Relaxed surfaces of TaIr3Y4O14 (R-3m)

Miller indices refer to the conventional cell with roughly a = 7.3 Å, c = 17.8 Å. A slab's termination, or an adsorbate's site, needn't be the most stable one. Unless it was free, the lattice is the bulk crystal's, which may come from another functional.

A (0001) slab (12 Ir, 56 O, 4 Ta and 16 Y atoms, net moment 0.8 μB), relaxed in r2SCAN with the first 38 atoms held:
88
Lattice="7.1452 0 0 0 12.3473 0 0 0 25.9389" pbc="T T F"
O 1.512 3.197 11.071
O 5.633 3.197 11.071
O 0 5.788 11.059
O 2.061 9.371 11.071
O 5.085 9.371 11.071
O 3.573 11.961 11.059
Ir 0 2.001 11.663
Y 3.573 2.001 11.663
Ir 1.786 5.088 11.663
Ir 5.359 5.088 11.663
Y 0 8.175 11.663
Ir 3.573 8.175 11.663
Ir 1.786 11.262 11.663
Ir 5.359 11.262 11.663
O 1.512 0.805 12.255
O 5.633 0.805 12.255
O 3.573 4.388 12.267
O 2.061 6.979 12.255
O 5.085 6.979 12.255
O 0 10.562 12.267
O 0 2.338 13.679
O 1.481 4.902 13.672
O 5.664 4.902 13.672
O 3.573 8.512 13.679
O 2.092 11.076 13.672
O 5.053 11.076 13.672
O 3.573 1.994 13.907
O 0 8.167 13.907
Y 1.786 0.964 14.674
Y 5.359 0.964 14.674
Ta 0 4.051 14.674
Y 3.573 4.051 14.674
Y 1.786 7.138 14.674
Y 5.359 7.138 14.674
Y 0 10.225 14.674
Ta 3.573 10.225 14.674
O 3.573 6.108 15.44
O 0 12.282 15.44
O 1.559 0.851 7.745
O 5.585 0.852 7.736
O 3.569 4.326 7.741
O 2.014 7.025 7.745
O 5.133 7.026 7.736
O 0.003 10.499 7.741
O 0 4.065 8.009
O 3.573 10.238 8.009
Ta 3.576 6.125 8.457
Ta 7.142 12.299 8.457
Y 1.773 3.044 8.679
Y 5.368 3.047 8.676
Y 7.141 6.111 8.671
Y 1.8 9.218 8.679
Y 5.349 9.22 8.676
Y 3.576 12.285 8.671
O 3.573 2.008 9.514
O 0 8.182 9.514
O 7.14 1.628 9.717
O 2.122 5.288 9.721
O 5.03 5.29 9.713
O 3.578 7.801 9.717
O 1.45 11.462 9.721
O 5.688 11.464 9.713
O 1.501 3.189 15.678
O 5.644 3.189 15.679
O 0 5.779 15.679
O 2.071 9.362 15.678
O 5.073 9.362 15.679
O 3.573 11.952 15.679
O 2.004 1.089 17.053
O 5.141 1.089 17.053
O 3.573 3.8 17.057
O 1.569 7.263 17.053
O 5.577 7.263 17.053
O 0 9.973 17.057
Ir 1.741 3.049 17.638
Ir 5.404 3.049 17.639
Ir 0 6.058 17.639
Y 3.573 6.109 17.634
Ir 1.832 9.222 17.638
Ir 5.314 9.222 17.639
Ir 3.572 12.232 17.639
Y 0 12.283 17.634
O 0 2.337 18.221
O 1.488 4.91 18.226
O 5.657 4.91 18.226
O 3.573 8.511 18.221
O 2.085 11.084 18.226
O 5.06 11.084 18.226

A (10-11) slab (6 Ir, 28 O, 2 Ta and 8 Y atoms, net moment 1.9 μB), relaxed in r2SCAN with the first 19 atoms held:
44
Lattice="7.1452 0 0 3.5726 6.3693 0 0 0 25.5102" pbc="T T F"
O 7.145 6.315 10.323
Y 1.786 1.005 11.048
Y 5.359 1.005 11.048
Ir 3.573 4.19 11.048
Y 7.145 4.19 11.048
O 7.145 2.065 11.772
O 3.573 2.393 12.023
O 5.085 5.139 11.985
O 9.206 5.139 11.985
O 2.092 0.786 13.487
O 5.053 0.786 13.487
O 7.145 4.396 13.501
Ta 3.573 2.01 13.966
Y 7.145 2.01 13.966
Ir 5.359 5.195 13.966
Ir 8.931 5.195 13.966
O 2.092 3.235 14.445
O 5.053 3.235 14.445
O 3.573 5.994 14.431
O 3.572 2.371 7.65
O 5.065 5.201 7.585
O 9.225 5.2 7.585
Y 7.145 6.319 8.113
Ir 1.845 3.221 8.182
Ir 5.299 3.222 8.18
Ta 3.572 6.208 8.307
O 1.414 1.228 8.521
O 5.731 1.229 8.519
O 7.145 4.077 8.686
O 2.004 3.22 10.149
O 5.143 3.22 10.149
O 3.572 6.011 10.158
O 3.548 1.51 15.84
O 8.613 5.199 15.911
O 5.681 5.284 15.92
O 7.123 1.952 16.133
Y 1.803 3.007 16.948
Y 5.426 3.161 16.913
Y 3.641 6.177 16.857
Ir 7.181 6.171 16.962
O 3.585 4.085 17.509
O 1.987 0.72 17.744
O 5.066 0.668 17.756
O 7.149 4.329 17.793

A (10-17) slab (18 Ir, 84 O, 6 Ta and 24 Y atoms, net moment 0.2 μB), relaxed in r2SCAN with the first 72 atoms held:
132
Lattice="7.1452 0 0 -3.5726 15.6283 0 0 0 31.4444" pbc="T T F"
O 1.512 2.325 11.9
O 5.633 2.325 11.9
O 0 10.225 12.125
O 3.573 9.819 12.203
O -1.481 15.491 12.408
O 1.481 15.491 12.408
O 0 7.383 12.716
Ir 1.786 6.505 13.004
Ir 5.359 6.505 13.004
Ta 0 14.319 13.004
Y 3.573 14.319 13.004
O 3.573 5.626 13.292
O -1.481 13.147 13.6
O 1.481 13.147 13.6
O 0 3.19 13.805
O 3.573 2.784 13.883
O -2.061 10.685 14.108
O 2.061 10.685 14.108
Y 1.786 1.539 14.193
Y 5.359 1.539 14.193
Y 0 9.353 14.193
Ir 3.573 9.353 14.193
O 2.061 8.022 14.279
O 5.085 8.022 14.279
O 0 0.293 14.504
O 0 15.516 14.581
O 1.481 5.559 14.787
O 5.664 5.559 14.787
O 3.573 13.08 15.095
Ta 0 4.387 15.383
Y 3.573 4.387 15.383
Ir -1.786 12.202 15.383
Ir 1.786 12.202 15.383
O 0 11.323 15.671
O 1.481 3.216 15.979
O 5.664 3.216 15.979
O 3.573 8.887 16.184
O 0 8.481 16.262
O 2.061 0.753 16.487
O 5.085 0.753 16.487
Y 1.786 7.236 16.572
Y 5.359 7.236 16.572
Ir 0 15.05 16.572
Y 3.573 15.05 16.572
O -1.512 13.719 16.658
O 1.512 13.719 16.658
O 3.573 5.99 16.883
O 0 5.585 16.96
O -2.092 11.256 17.166
O 2.092 11.256 17.166
O 3.573 3.149 17.474
Ir 1.786 2.27 17.762
Ir 5.359 2.27 17.762
Y 0 10.084 17.762
Ta 3.573 10.084 17.762
O 0 1.392 18.05
O 2.092 8.913 18.358
O 5.053 8.913 18.358
O 3.573 14.178 18.641
O 0 14.584 18.563
O 1.512 6.45 18.866
O 5.633 6.45 18.866
O 1.512 3.787 19.037
O 5.633 3.787 19.037
Ir 0 5.119 18.951
Y 3.573 5.119 18.951
Y -1.786 12.933 18.951
Y 1.786 12.933 18.951
O 3.573 11.282 19.339
O 0 11.687 19.262
O 2.092 1.325 19.545
O 5.053 1.325 19.545
O 1.554 4.086 7.709
O 5.591 4.086 7.709
Y 3.572 2.865 8.432
Ta 0 3.182 8.368
O 1.443 1.798 8.856
O 5.703 1.798 8.857
O 3.573 7.342 9.072
O 0 6.997 9.195
Y 1.826 5.924 9.516
Y 5.319 5.924 9.515
O 3.572 4.494 9.77
O 0 4.212 9.901
O -2.015 9.84 10.076
O 2.014 9.84 10.075
O 3.573 1.749 10.388
Ta 3.572 8.778 10.452
Ir 1.711 0.892 10.624
Ir 5.434 0.892 10.624
Y 0 8.625 10.646
O -0.001 0.084 10.869
O 2.109 7.463 11.247
O 5.035 7.463 11.247
O 0 13.066 11.485
O 3.573 12.688 11.605
Ir 0 3.644 11.826
Y 3.571 3.709 11.83
O 1.519 4.972 11.761
O 5.625 4.972 11.761
Y -1.803 11.485 11.828
Y 1.803 11.485 11.829
O 0.003 8.921 19.861
Y 0 0.189 20.104
Ta 3.574 0.213 20.073
Ir -1.828 8.037 20.114
Ir 1.831 8.035 20.116
O 3.571 7.256 20.397
O -1.511 14.564 20.654
O 1.512 14.564 20.654
O 3.572 4.209 20.951
O 0 4.588 20.996
O -2.016 12.153 21.197
O 2.015 12.151 21.197
Y 1.731 3.199 21.345
Y 5.415 3.199 21.341
Ir 3.573 10.818 21.264
Y 0 10.877 21.288
O -2.085 9.539 21.353
O 2.088 9.534 21.357
O 0 1.782 21.541
O 3.573 1.14 21.74
O 3.573 14.668 22.216
Ir -1.725 13.773 22.452
Ir 1.726 13.772 22.452
O 0 12.899 22.71
Y -0.001 0.935 23.486
O 1.938 2.174 23.484
O 5.207 2.174 23.484
Ir 3.573 0.96 23.624
O -1.413 15.201 23.735
O 1.415 15.201 23.735
